Relaxed structures: P4/mbm Ta3B2(111) on P63/mmc Sr(10-10)

3 cells of Ta3B2(111) on 5 of Sr(10-10), with [11-2] along [2-423]; the film is strained by +4.7% and +1.6% in the plane and −1.1% along its normal. The learned potential PET-MAD placed the film on the substrate, for up to three pairs of terminations. DFT then relaxed up to 6 Å on each side of the interface, with the rest of the substrate held and the rest of the film rigid, and the same atoms of each slab alone.

The interface (60 B, 40 Sr and 90 Ta atoms), relaxed in r2SCAN+rVV10:
190
Lattice="-8.5509 7.1022 0 -12.8263 -7.1022 0 0 0 40.32" pbc="T T F"
Sr -14.962 -1.778 7.19
Sr -10.686 -1.778 7.19
Sr -6.411 -1.778 7.19
Sr -10.686 5.324 7.19
Sr -6.411 5.324 7.19
Sr -12.825 -5.33 8.383
Sr -17.1 1.772 8.383
Sr -12.825 1.772 8.383
Sr -8.55 1.772 8.383
Sr -4.274 1.772 8.383
Sr -17.1 -1.773 10.828
Sr -12.824 -1.773 10.828
Sr -8.549 -1.773 10.828
Sr -4.273 -1.773 10.828
Sr -8.549 5.329 10.828
Sr -10.689 -5.327 12.072
Sr -14.964 1.776 12.072
Sr -10.689 1.776 12.072
Sr -6.413 1.776 12.072
Sr -2.138 1.776 12.072
Sr -14.964 -1.776 14.54
Sr -10.689 -1.776 14.54
Sr -6.413 -1.776 14.54
Sr -10.689 5.327 14.54
Sr -6.413 5.327 14.54
Sr -17.2 1.802 15.52
Sr -8.611 1.906 15.473
Sr -12.77 -5.382 15.559
Sr -12.861 1.684 15.713
Sr -4.391 1.78 15.697
Sr -16.914 -1.676 18.27
Sr -8.53 -0.583 18.397
Sr -3.961 -1.975 18.494
Sr -12.484 -2.137 18.816
Sr -8.002 4.385 18.785
Sr -14.507 -5.214 18.966
Sr -15.677 2.551 19.041
Sr -10.761 -5.815 19.663
Sr -11.958 1.421 19.713
Sr -5.262 1.405 19.759
B -17.962 -0.985 20.924
B -10.858 -0.984 20.919
B -16.841 0.385 20.904
B -3.785 -0.928 20.997
B -9.694 0.319 20.97
B -2.688 0.416 20.985
Ta -8.683 -1.737 21.321
Ta -15.741 -1.643 21.294
Ta -10.12 5.499 21.284
B -13.827 -3.259 21.372
B -6.716 -3.26 21.456
B -8.172 3.891 21.47
Ta -15.934 -4.464 21.991
Ta -8.786 -4.498 22.013
Ta -5.989 -0.967 21.963
Ta -13.074 -0.942 21.978
Ta -7.801 1.307 22.03
Ta -10.196 2.661 22
Ta -12.769 3.984 22.042
Ta -5.648 4.01 22.028
Ta -7.404 6.15 21.972
Ta -13.485 -5.781 22.084
Ta -11.351 -3.133 22.06
Ta -14.89 1.312 22.076
B -11.085 -5.548 22.762
B -12.497 1.559 22.765
B -5.405 1.576 22.768
Ta -17.707 -0.055 23.053
Ta -10.592 -0.061 23.068
Ta -3.478 -0.044 23.097
B -16.55 -2.311 23.365
B -9.434 -2.324 23.396
B -15.289 -0.765 23.374
B -8.167 -0.763 23.373
B -10.862 4.802 23.373
B -9.607 6.353 23.376
Ta -14.193 -2.972 23.748
Ta -7.072 -2.97 23.776
Ta -8.511 4.145 23.771
B -12.242 -4.597 23.863
B -13.659 2.509 23.861
B -6.551 2.51 23.86
Ta -14.441 -5.72 24.641
Ta -9.881 -4.484 24.643
Ta -18.719 -2.173 24.629
Ta -11.596 -2.182 24.637
Ta -4.471 -2.18 24.636
Ta -20.436 0.132 24.635
Ta -13.308 0.133 24.637
Ta -6.189 0.137 24.634
Ta -15.863 1.375 24.637
Ta -8.741 1.377 24.628
Ta -11.3 2.624 24.64
Ta -4.184 2.63 24.637
B -18.075 0.256 25.401
B -10.95 0.259 25.406
B -3.833 0.264 25.416
Ta -16.121 -1.375 25.569
Ta -8.999 -1.373 25.576
Ta -10.428 5.731 25.577
B -15.017 -3.587 25.939
B -13.761 -2.035 25.94
B -6.635 -2.032 25.944
B -9.319 3.51 25.948
B -8.059 5.072 25.946
B -7.895 -3.595 25.953
Ta -12.652 -4.257 26.307
Ta -14.077 2.846 26.307
Ta -6.952 2.846 26.307
B -10.705 -5.879 26.495
B -12.13 1.223 26.495
B -5.005 1.223 26.495
Ta -12.903 -7.005 27.228
Ta -17.182 -3.455 27.23
Ta -10.056 -3.455 27.23
Ta -18.899 -1.154 27.228
Ta -11.773 -1.154 27.228
Ta -4.648 -1.154 27.228
Ta -14.328 0.097 27.228
Ta -7.203 0.097 27.228
Ta -16.886 1.347 27.23
Ta -9.76 1.347 27.23
Ta -2.634 1.347 27.23
Ta -11.482 3.647 27.23
B -16.53 -1.03 27.962
B -9.404 -1.03 27.962
B -2.279 -1.03 27.962
Ta -14.577 -2.657 28.141
Ta -7.452 -2.658 28.141
Ta -8.877 4.445 28.141
B -13.463 -4.88 28.512
B -12.211 -3.33 28.51
B -14.888 2.223 28.512
B -7.763 2.223 28.512
B -13.636 3.773 28.51
B -6.51 3.773 28.51
Ta -11.106 -5.542 28.891
Ta -12.531 1.56 28.891
Ta -5.405 1.56 28.891
B -17.706 -0.067 29.097
B -10.58 -0.067 29.097
B -3.454 -0.067 29.097
Ta -15.628 -4.748 29.838
Ta -17.351 -2.444 29.83
Ta -10.225 -2.444 29.83
Ta -19.901 -1.194 29.841
Ta -12.776 -1.194 29.841
Ta -5.65 -1.194 29.841
Ta -15.337 0.059 29.837
Ta -8.211 0.059 29.837
Ta -1.085 0.059 29.837
Ta -17.053 2.354 29.838
Ta -9.928 2.354 29.838
Ta -11.65 4.659 29.83
B -14.977 -2.322 30.535
B -7.852 -2.322 30.535
B -9.277 4.78 30.535
Ta -13.021 -3.954 30.67
Ta -14.447 3.148 30.67
Ta -7.321 3.148 30.67
B -11.945 -6.175 31.127
B -10.658 -4.587 31.116
B -13.37 0.927 31.127
B -6.245 0.927 31.127
B -12.083 2.515 31.116
B -4.957 2.515 31.116
Ta -18.113 0.279 31.462
Ta -10.987 0.279 31.462
Ta -3.861 0.279 31.462
B -16.144 -1.369 31.727
B -9.018 -1.369 31.727
B -10.443 5.733 31.727
Ta -15.76 -3.718 32.336
Ta -8.634 -3.718 32.336
Ta -13.793 -1.283 32.345
Ta -6.667 -1.283 32.345
Ta -10.059 3.384 32.336
Ta -8.092 5.819 32.345
Ta -14.07 -6.029 32.489
Ta -18.354 -2.492 32.485
Ta -11.228 -2.492 32.485
Ta -15.495 1.073 32.489
Ta -8.369 1.073 32.489
Ta -12.653 4.611 32.485
B -13.357 -3.672 32.99
B -14.782 3.43 32.99
B -7.656 3.43 32.99
Ta -11.552 -5.153 33.138
Ta -12.977 1.949 33.138
Ta -5.852 1.949 33.138

The strained slab of P4/mbm Ta3B2(111) alone (60 B and 90 Ta atoms), relaxed in r2SCAN+rVV10:
150
Lattice="-8.5509 7.1022 0 -12.8263 -7.1022 0 0 0 25.6" pbc="T T F"
B -17.851 -1.074 6.728
B -10.726 -1.074 6.728
B -3.6 -1.074 6.728
B -16.762 0.269 6.722
B -9.636 0.269 6.722
B -2.511 0.269 6.722
Ta -15.702 -1.727 7.015
Ta -8.576 -1.726 7.015
Ta -10.001 5.376 7.015
B -13.843 -3.275 7.189
B -6.717 -3.275 7.189
B -8.142 3.827 7.189
Ta -8.802 -4.551 7.683
Ta -20.151 -0.921 7.685
Ta -13.025 -0.921 7.685
Ta -5.899 -0.921 7.685
Ta -10.227 2.551 7.683
Ta -3.101 2.551 7.683
Ta -13.473 -5.778 7.782
Ta -11.345 -3.124 7.784
Ta -14.898 1.324 7.782
Ta -7.772 1.325 7.782
Ta -12.77 3.978 7.784
Ta -5.645 3.978 7.784
B -11.089 -5.537 8.48
B -12.514 1.565 8.48
B -5.388 1.565 8.48
Ta -17.71 -0.058 8.804
Ta -10.584 -0.058 8.804
Ta -3.458 -0.058 8.804
B -16.538 -2.347 9.088
B -9.412 -2.346 9.088
B -15.257 -0.771 9.081
B -8.131 -0.771 9.081
B -10.837 4.756 9.088
B -9.556 6.331 9.081
Ta -14.172 -2.99 9.489
Ta -7.047 -2.99 9.489
Ta -8.472 4.112 9.489
B -12.233 -4.605 9.607
B -13.658 2.497 9.607
B -6.532 2.497 9.607
Ta -20.431 0.114 10.35
Ta -13.306 0.114 10.35
Ta -6.18 0.114 10.35
Ta -14.43 -5.735 10.355
Ta -9.861 -4.483 10.35
Ta -18.707 -2.187 10.359
Ta -11.581 -2.187 10.359
Ta -4.455 -2.187 10.359
Ta -15.855 1.367 10.355
Ta -8.729 1.367 10.355
Ta -11.286 2.619 10.35
Ta -4.16 2.619 10.35
B -18.065 0.249 11.131
B -10.939 0.249 11.131
B -3.813 0.249 11.131
Ta -16.107 -1.385 11.288
Ta -8.982 -1.385 11.288
Ta -10.407 5.717 11.288
B -15.005 -3.604 11.668
B -7.879 -3.604 11.668
B -13.746 -2.045 11.665
B -6.62 -2.046 11.665
B -9.304 3.498 11.668
B -8.046 5.057 11.665
Ta -12.636 -4.269 12.029
Ta -14.061 2.834 12.029
Ta -6.935 2.834 12.029
B -10.689 -5.891 12.217
B -12.114 1.211 12.217
B -4.988 1.211 12.217
Ta -12.887 -7.017 12.951
Ta -17.166 -3.467 12.952
Ta -10.04 -3.467 12.952
Ta -18.883 -1.166 12.951
Ta -11.757 -1.166 12.951
Ta -4.631 -1.166 12.951
Ta -14.312 0.085 12.951
Ta -7.186 0.085 12.951
Ta -16.869 1.335 12.953
Ta -9.743 1.335 12.953
Ta -2.618 1.335 12.953
Ta -11.465 3.635 12.952
B -16.514 -1.042 13.685
B -9.388 -1.042 13.685
B -2.262 -1.042 13.685
Ta -14.561 -2.669 13.863
Ta -7.435 -2.67 13.863
Ta -8.86 4.433 13.863
B -13.447 -4.892 14.234
B -12.194 -3.342 14.232
B -14.872 2.211 14.234
B -7.746 2.211 14.234
B -13.619 3.761 14.232
B -6.494 3.761 14.232
Ta -11.089 -5.554 14.613
Ta -12.514 1.548 14.613
Ta -5.389 1.548 14.613
B -17.689 -0.079 14.82
B -10.563 -0.079 14.82
B -3.438 -0.079 14.82
Ta -15.612 -4.76 15.561
Ta -17.335 -2.456 15.553
Ta -10.209 -2.456 15.553
Ta -19.885 -1.206 15.563
Ta -12.759 -1.206 15.563
Ta -5.633 -1.206 15.563
Ta -15.321 0.047 15.559
Ta -8.195 0.047 15.559
Ta -1.069 0.047 15.559
Ta -17.037 2.342 15.561
Ta -9.911 2.342 15.561
Ta -11.634 4.647 15.553
B -14.961 -2.334 16.258
B -7.835 -2.334 16.258
B -9.261 4.768 16.258
Ta -13.005 -3.966 16.393
Ta -14.43 3.136 16.393
Ta -7.304 3.136 16.393
B -11.929 -6.187 16.849
B -10.641 -4.599 16.838
B -13.354 0.915 16.849
B -6.228 0.915 16.849
B -12.066 2.503 16.838
B -4.941 2.503 16.838
Ta -18.096 0.267 17.185
Ta -10.971 0.267 17.185
Ta -3.845 0.267 17.185
B -16.128 -1.381 17.449
B -9.002 -1.381 17.449
B -10.427 5.721 17.449
Ta -15.744 -3.73 18.059
Ta -8.618 -3.73 18.059
Ta -13.777 -1.295 18.067
Ta -6.651 -1.295 18.067
Ta -10.043 3.372 18.059
Ta -8.076 5.807 18.067
Ta -14.053 -6.041 18.212
Ta -18.337 -2.504 18.207
Ta -11.211 -2.504 18.207
Ta -15.479 1.061 18.212
Ta -8.353 1.061 18.212
Ta -12.637 4.599 18.207
B -13.341 -3.684 18.713
B -14.766 3.418 18.713
B -7.64 3.418 18.713
Ta -11.536 -5.165 18.861
Ta -12.961 1.937 18.861
Ta -5.835 1.937 18.861

The interface (60 B, 40 Sr and 90 Ta atoms), relaxed in r2SCAN+rVV10:
190
Lattice="-8.5509 7.1022 0 -12.8263 -7.1022 0 0 0 40.32" pbc="T T F"
Sr -14.962 -1.778 7.102
Sr -10.686 -1.778 7.102
Sr -6.411 -1.778 7.102
Sr -10.686 5.324 7.102
Sr -6.411 5.324 7.102
Sr -12.825 -5.33 8.296
Sr -17.1 1.772 8.296
Sr -12.825 1.772 8.296
Sr -8.55 1.772 8.296
Sr -4.274 1.772 8.296
Sr -17.1 -1.773 10.741
Sr -12.824 -1.773 10.741
Sr -8.549 -1.773 10.741
Sr -4.273 -1.773 10.741
Sr -8.549 5.329 10.741
Sr -10.689 -5.327 11.984
Sr -14.964 1.776 11.984
Sr -10.689 1.776 11.984
Sr -6.413 1.776 11.984
Sr -2.138 1.776 11.984
Sr -14.964 -1.776 14.453
Sr -10.689 -1.776 14.453
Sr -6.413 -1.776 14.453
Sr -10.689 5.327 14.453
Sr -6.413 5.327 14.453
Sr -4.338 1.888 15.335
Sr -17.228 1.573 15.493
Sr -12.964 1.821 15.568
Sr -8.518 1.663 15.835
Sr -12.98 -5.361 15.863
Sr -7.104 -3.208 18.328
Sr -12.543 -1.454 18.294
Sr -4.62 -0.763 18.276
Sr -7.446 5.012 18.319
Sr -10.486 -4.486 19.227
Sr -11.623 2.854 19.182
Sr -4.312 3.03 19.176
Sr -15.785 0.116 19.757
Sr -8.598 0.188 19.809
Sr -1.413 0.269 19.863
B -6.294 -1.694 20.778
B -13.436 -1.711 20.883
B -7.735 5.408 20.928
Ta -8.53 -2.768 21.427
Ta -12.869 0.685 21.403
Ta -5.705 0.72 21.387
Ta -9.928 4.377 21.435
Ta -13.11 -3.98 21.513
Ta -15.623 -2.728 21.484
Ta -18.28 -1.561 21.524
Ta -11.16 -1.565 21.518
Ta -4.025 -1.562 21.518
Ta -19.997 0.68 21.465
Ta -14.538 3.115 21.498
Ta -7.407 3.131 21.497
B -10.775 -3.9 22.128
B -12.19 3.207 22.105
B -5.064 3.209 22.119
Ta -17.43 1.623 22.41
Ta -10.304 1.628 22.408
Ta -3.181 1.626 22.419
B -15.059 0.942 22.649
B -7.93 0.944 22.643
B -13.643 -6.155 22.682
B -16.299 -0.584 22.672
B -9.169 -0.594 22.657
B -2.052 -0.594 22.68
Ta -13.94 -1.263 23.134
Ta -6.812 -1.27 23.093
Ta -8.252 5.833 23.15
B -11.971 -2.921 23.314
B -13.398 4.182 23.302
B -6.27 4.18 23.311
Ta -11.632 -5.285 24.01
Ta -14.187 -4.037 24.02
Ta -16.743 -2.782 24.018
Ta -9.611 -2.775 24.008
Ta -18.454 -0.479 24.019
Ta -11.325 -0.478 24.012
Ta -4.208 -0.479 24.012
Ta -13.056 1.818 23.992
Ta -5.936 1.813 23.994
Ta -15.611 3.067 24.007
Ta -8.486 3.061 24.01
Ta -11.042 4.32 24.006
B -17.811 1.945 24.746
B -10.688 1.943 24.742
B -3.565 1.943 24.748
Ta -15.852 0.313 24.922
Ta -8.724 0.308 24.914
Ta -1.607 0.31 24.929
B -14.75 -1.894 25.321
B -7.623 -1.892 25.304
B -6.383 -0.354 25.3
B -20.631 -0.349 25.323
B -13.504 -0.344 25.315
B -9.058 5.201 25.326
Ta -12.394 -2.56 25.693
Ta -5.269 -2.562 25.687
Ta -6.697 4.538 25.693
B -10.442 -4.187 25.874
B -11.871 2.913 25.869
B -4.747 2.909 25.873
Ta -12.642 -5.316 26.592
Ta -15.199 -4.065 26.594
Ta -8.073 -4.065 26.594
Ta -16.921 -1.766 26.593
Ta -9.795 -1.766 26.593
Ta -18.638 0.536 26.592
Ta -11.512 0.536 26.592
Ta -4.386 0.536 26.592
Ta -14.067 1.787 26.592
Ta -6.941 1.787 26.592
Ta -9.498 3.037 26.594
Ta -11.22 5.337 26.593
B -16.269 0.66 27.326
B -9.143 0.66 27.326
B -2.017 0.66 27.326
Ta -14.32 -0.964 27.515
Ta -7.194 -0.964 27.515
Ta -8.62 6.138 27.515
B -13.2 -3.166 27.89
B -6.074 -3.166 27.89
B -19.095 -1.649 27.887
B -11.969 -1.649 27.887
B -4.844 -1.649 27.887
B -7.499 3.936 27.89
Ta -10.842 -3.853 28.256
Ta -12.267 3.249 28.256
Ta -5.141 3.249 28.256
B -17.44 1.616 28.417
B -10.314 1.616 28.417
B -3.189 1.616 28.417
Ta -13.65 -5.344 29.188
Ta -15.363 -3.037 29.21
Ta -8.237 -3.037 29.21
Ta -17.095 -0.755 29.187
Ta -9.97 -0.755 29.187
Ta -2.844 -0.755 29.187
Ta -19.657 0.489 29.209
Ta -12.531 0.489 29.209
Ta -5.406 0.489 29.209
Ta -15.076 1.758 29.188
Ta -7.95 1.758 29.188
Ta -9.662 4.065 29.21
B -14.717 -0.632 29.953
B -7.592 -0.632 29.953
B -9.017 6.471 29.953
Ta -12.759 -2.261 30.078
Ta -5.633 -2.261 30.078
Ta -7.058 4.842 30.078
B -11.662 -4.479 30.476
B -17.521 -2.919 30.472
B -10.395 -2.919 30.472
B -13.087 2.623 30.476
B -5.962 2.623 30.476
B -11.82 4.183 30.472
Ta -17.819 1.941 30.723
Ta -10.693 1.941 30.723
Ta -3.568 1.941 30.723
B -15.901 0.332 31.063
B -8.776 0.332 31.063
B -1.65 0.332 31.063
Ta -12.085 -6.609 31.827
Ta -15.565 -2.067 31.83
Ta -8.439 -2.067 31.83
Ta -13.511 0.493 31.827
Ta -6.385 0.493 31.827
Ta -9.864 5.035 31.83
Ta -13.829 -4.299 31.86
Ta -18.131 -0.78 31.866
Ta -11.005 -0.78 31.866
Ta -3.88 -0.78 31.866
Ta -15.254 2.803 31.86
Ta -8.129 2.803 31.86
B -13.061 -2.014 32.382
B -5.935 -2.014 32.382
B -7.36 5.088 32.382
Ta -11.135 -3.603 32.564
Ta -12.56 3.499 32.564
Ta -5.434 3.499 32.564
B -16.02 -4.341 32.874
B -8.894 -4.341 32.874
B -18.546 1.409 32.876
B -11.42 1.409 32.876
B -4.294 1.409 32.876
B -10.319 2.761 32.874
Ta -16.373 0.755 33.244
Ta -9.247 0.755 33.244
Ta -2.122 0.755 33.244

The strained slab of P4/mbm Ta3B2(111) alone (60 B and 90 Ta atoms), relaxed in r2SCAN+rVV10:
150
Lattice="-8.5509 7.1022 0 -12.8263 -7.1022 0 0 0 25.6" pbc="T T F"
B -13.425 -1.769 6.617
B -6.3 -1.769 6.617
B -7.725 5.333 6.617
Ta -15.662 -2.759 7.139
Ta -8.536 -2.759 7.139
Ta -20.06 0.638 7.141
Ta -12.935 0.638 7.141
Ta -5.809 0.638 7.141
Ta -9.961 4.343 7.139
Ta -13.149 -3.957 7.271
Ta -18.366 -1.613 7.276
Ta -11.24 -1.613 7.276
Ta -4.114 -1.613 7.276
Ta -14.574 3.145 7.271
Ta -7.449 3.145 7.271
B -10.789 -3.941 7.782
B -12.214 3.161 7.782
B -5.088 3.162 7.782
Ta -17.427 1.559 8.135
Ta -10.301 1.559 8.135
Ta -3.175 1.559 8.135
B -13.638 -6.223 8.392
B -16.308 -0.662 8.398
B -9.182 -0.661 8.398
B -2.057 -0.662 8.398
B -15.063 0.879 8.392
B -7.937 0.879 8.392
Ta -13.966 -1.316 8.861
Ta -6.841 -1.316 8.861
Ta -8.266 5.787 8.861
B -12.007 -2.949 9.054
B -13.432 4.153 9.054
B -6.306 4.153 9.054
Ta -11.639 -5.337 9.71
Ta -14.212 -4.086 9.732
Ta -16.75 -2.83 9.717
Ta -9.624 -2.83 9.717
Ta -18.476 -0.519 9.732
Ta -11.35 -0.519 9.732
Ta -4.224 -0.519 9.732
Ta -13.064 1.766 9.71
Ta -5.938 1.766 9.71
Ta -15.637 3.016 9.732
Ta -8.512 3.016 9.732
Ta -11.049 4.273 9.717
B -17.832 1.897 10.459
B -10.706 1.897 10.459
B -3.58 1.897 10.459
Ta -15.864 0.253 10.655
Ta -8.738 0.253 10.655
Ta -1.612 0.253 10.655
B -14.78 -1.947 11.046
B -7.654 -1.947 11.046
B -20.648 -0.387 11.042
B -13.522 -0.387 11.042
B -6.396 -0.387 11.042
B -9.08 5.155 11.046
Ta -12.415 -2.608 11.42
Ta -5.289 -2.608 11.42
Ta -6.714 4.495 11.42
B -10.461 -4.238 11.597
B -11.886 2.865 11.597
B -4.761 2.865 11.597
Ta -12.659 -5.364 12.315
Ta -15.216 -4.114 12.316
Ta -8.09 -4.114 12.316
Ta -16.938 -1.814 12.316
Ta -9.812 -1.814 12.316
Ta -18.655 0.487 12.314
Ta -11.529 0.487 12.314
Ta -4.403 0.487 12.314
Ta -14.084 1.738 12.315
Ta -6.958 1.738 12.315
Ta -9.515 2.988 12.316
Ta -11.237 5.288 12.316
B -16.286 0.611 13.049
B -9.16 0.611 13.049
B -2.034 0.611 13.049
Ta -14.337 -1.013 13.238
Ta -7.212 -1.013 13.238
Ta -8.637 6.089 13.238
B -13.217 -3.215 13.612
B -6.091 -3.215 13.612
B -19.112 -1.697 13.61
B -11.987 -1.697 13.61
B -4.861 -1.697 13.61
B -7.516 3.887 13.612
Ta -10.859 -3.902 13.978
Ta -12.284 3.201 13.978
Ta -5.159 3.201 13.978
B -17.457 1.567 14.139
B -10.332 1.567 14.139
B -3.206 1.567 14.139
Ta -13.668 -5.393 14.91
Ta -15.38 -3.086 14.932
Ta -8.255 -3.086 14.932
Ta -17.113 -0.804 14.91
Ta -9.987 -0.803 14.91
Ta -2.861 -0.803 14.91
Ta -19.674 0.44 14.932
Ta -12.549 0.44 14.932
Ta -5.423 0.44 14.932
Ta -15.093 1.709 14.91
Ta -7.967 1.709 14.91
Ta -9.68 4.016 14.932
B -14.735 -0.68 15.676
B -7.609 -0.68 15.676
B -9.034 6.422 15.676
Ta -12.776 -2.309 15.801
Ta -5.65 -2.309 15.801
Ta -7.075 4.793 15.801
B -11.679 -4.528 16.199
B -17.538 -2.967 16.195
B -10.412 -2.967 16.195
B -13.104 2.574 16.199
B -5.979 2.574 16.199
B -11.838 4.135 16.195
Ta -17.836 1.893 16.445
Ta -10.711 1.893 16.445
Ta -3.585 1.893 16.445
B -15.918 0.284 16.786
B -8.793 0.284 16.786
B -1.667 0.284 16.786
Ta -12.103 -6.658 17.55
Ta -13.846 -4.348 17.583
Ta -15.582 -2.115 17.553
Ta -8.456 -2.115 17.553
Ta -18.148 -0.829 17.589
Ta -11.022 -0.829 17.589
Ta -3.897 -0.829 17.589
Ta -13.528 0.444 17.55
Ta -6.402 0.444 17.55
Ta -15.271 2.754 17.583
Ta -8.146 2.754 17.583
Ta -9.881 4.987 17.553
B -13.078 -2.062 18.105
B -5.952 -2.062 18.105
B -7.377 5.04 18.105
Ta -11.152 -3.652 18.287
Ta -12.577 3.45 18.287
Ta -5.451 3.45 18.287
B -16.037 -4.39 18.596
B -8.912 -4.39 18.596
B -18.563 1.36 18.599
B -11.437 1.36 18.599
B -4.311 1.36 18.599
B -10.337 2.712 18.596
Ta -16.39 0.706 18.966
Ta -9.265 0.706 18.966
Ta -2.139 0.706 18.966

The interface (60 B, 40 Sr and 90 Ta atoms), relaxed in r2SCAN+rVV10:
190
Lattice="-8.5509 7.1022 0 -12.8263 -7.1022 0 0 0 40.32" pbc="T T F"
Sr -14.962 -1.778 7.144
Sr -10.686 -1.778 7.144
Sr -6.411 -1.778 7.144
Sr -10.686 5.324 7.144
Sr -6.411 5.324 7.144
Sr -12.825 -5.33 8.337
Sr -17.1 1.772 8.337
Sr -12.825 1.772 8.337
Sr -8.55 1.772 8.337
Sr -4.274 1.772 8.337
Sr -17.1 -1.773 10.782
Sr -12.824 -1.773 10.782
Sr -8.549 -1.773 10.782
Sr -4.273 -1.773 10.782
Sr -8.549 5.329 10.782
Sr -10.689 -5.327 12.026
Sr -14.964 1.776 12.026
Sr -10.689 1.776 12.026
Sr -6.413 1.776 12.026
Sr -2.138 1.776 12.026
Sr -14.964 -1.776 14.494
Sr -10.689 -1.776 14.494
Sr -6.413 -1.776 14.494
Sr -10.689 5.327 14.494
Sr -6.413 5.327 14.494
Sr -17.126 1.805 15.536
Sr -8.601 1.805 15.511
Sr -4.253 1.803 15.537
Sr -12.77 1.773 15.601
Sr -12.779 -5.337 15.756
Sr -8.736 -1.584 18.152
Sr -8.445 5.269 18.242
Sr -12.833 -1.785 18.467
Sr -17.137 -1.563 18.559
Sr -4.459 -1.635 18.605
Sr -6.502 2.01 18.834
Sr -14.953 2.011 18.921
Sr -2.327 1.697 19.257
Sr -10.333 -4.858 19.373
Sr -10.765 2.019 19.438
Ta -14.623 -0.684 21.07
Ta -7.376 -0.627 21.061
Ta -8.89 6.509 21.123
B -12.754 -2.212 21.239
B -5.582 -2.199 21.204
B -7.018 4.921 21.156
Ta -7.739 -3.326 21.718
Ta -4.863 0.188 21.741
Ta -14.889 -3.327 21.79
Ta -10.346 -2.117 21.828
Ta -19.141 0.148 21.785
Ta -12.063 0.131 21.774
Ta -9.129 3.777 21.762
Ta -12.37 -4.588 21.904
Ta -17.467 -2.137 21.896
Ta -13.708 2.548 21.886
Ta -6.609 2.545 21.93
Ta -11.722 4.997 21.863
B -9.988 -4.479 22.447
B -11.346 2.615 22.452
B -4.245 2.622 22.522
Ta -16.57 1.019 22.737
Ta -9.44 1.004 22.751
Ta -2.317 1.008 22.797
B -12.746 -6.723 23.137
B -15.495 -1.239 23.131
B -8.354 -1.248 23.083
B -14.182 0.375 23.101
B -7.043 0.364 23.109
B -9.788 5.848 23.13
Ta -13.108 -1.871 23.546
Ta -5.971 -1.879 23.53
Ta -7.402 5.228 23.527
B -11.153 -3.495 23.659
B -12.564 3.609 23.666
B -5.446 3.613 23.697
Ta -10.778 -5.879 24.39
Ta -13.344 -4.635 24.409
Ta -15.901 -3.384 24.406
Ta -8.773 -3.386 24.37
Ta -17.618 -1.072 24.391
Ta -10.487 -1.084 24.372
Ta -3.365 -1.087 24.394
Ta -12.201 1.219 24.381
Ta -5.074 1.213 24.394
Ta -14.766 2.467 24.382
Ta -7.64 2.463 24.396
Ta -10.195 3.714 24.386
B -16.966 1.349 25.111
B -9.84 1.339 25.116
B -2.716 1.341 25.139
Ta -15.017 -0.279 25.311
Ta -7.892 -0.293 25.304
Ta -0.765 -0.291 25.321
B -13.913 -2.498 25.711
B -6.791 -2.504 25.695
B -19.783 -0.947 25.702
B -12.652 -0.938 25.7
B -5.53 -0.944 25.699
B -8.212 4.599 25.704
Ta -11.543 -3.16 26.07
Ta -12.972 3.938 26.07
Ta -5.848 3.939 26.077
B -9.596 -4.786 26.248
B -11.023 2.312 26.249
B -3.902 2.31 26.261
Ta -11.794 -5.92 26.974
Ta -14.352 -4.669 26.976
Ta -16.073 -2.369 26.976
Ta -8.948 -2.369 26.976
Ta -17.791 -0.068 26.974
Ta -10.665 -0.068 26.974
Ta -3.539 -0.068 26.974
Ta -13.22 1.183 26.974
Ta -6.094 1.183 26.974
Ta -15.777 2.433 26.976
Ta -8.651 2.433 26.976
Ta -10.373 4.733 26.976
B -15.422 0.056 27.708
B -8.296 0.056 27.708
B -1.17 0.056 27.708
Ta -13.473 -1.568 27.897
Ta -6.347 -1.568 27.897
Ta -7.772 5.534 27.897
B -12.352 -3.77 28.272
B -18.248 -2.253 28.269
B -11.122 -2.253 28.269
B -13.778 3.332 28.272
B -6.652 3.332 28.272
B -12.547 4.85 28.269
Ta -10.001 -4.452 28.643
Ta -11.426 2.65 28.643
Ta -4.3 2.65 28.643
B -16.589 1.01 28.8
B -9.463 1.01 28.8
B -2.337 1.01 28.8
Ta -12.803 -5.952 29.585
Ta -14.52 -3.649 29.586
Ta -7.394 -3.649 29.586
Ta -16.248 -1.36 29.584
Ta -9.122 -1.36 29.584
Ta -18.803 -0.11 29.587
Ta -11.678 -0.11 29.587
Ta -4.552 -0.11 29.587
Ta -14.228 1.15 29.585
Ta -7.102 1.15 29.585
Ta -8.819 3.453 29.586
Ta -10.547 5.742 29.584
B -13.867 -1.239 30.322
B -6.742 -1.239 30.322
B -8.167 5.864 30.322
Ta -11.919 -2.859 30.447
Ta -13.345 4.244 30.447
Ta -6.219 4.244 30.447
B -10.835 -5.064 30.86
B -16.695 -3.504 30.853
B -9.569 -3.504 30.853
B -12.261 2.039 30.86
B -5.135 2.039 30.86
B -10.994 3.599 30.853
Ta -16.952 1.32 31.108
Ta -9.826 1.32 31.108
Ta -2.7 1.32 31.108
B -15.005 -0.313 31.442
B -7.879 -0.313 31.442
B -0.753 -0.313 31.442
Ta -14.727 -2.727 32.172
Ta -7.602 -2.727 32.172
Ta -19.745 -0.094 32.174
Ta -12.619 -0.094 32.174
Ta -5.493 -0.094 32.174
Ta -9.027 4.375 32.172
Ta -13.057 -4.941 32.281
Ta -17.262 -1.302 32.29
Ta -10.136 -1.302 32.29
Ta -3.01 -1.302 32.29
Ta -14.482 2.161 32.281
Ta -7.356 2.161 32.281
B -12.234 -2.581 32.733
B -5.108 -2.581 32.733
B -6.533 4.521 32.733
Ta -10.381 -4.126 32.922
Ta -11.806 2.976 32.922
Ta -4.681 2.976 32.922
B -15.342 -4.8 33.179
B -17.852 0.962 33.186
B -10.726 0.962 33.186
B -3.6 0.962 33.186
B -16.767 2.303 33.179
B -9.642 2.303 33.179
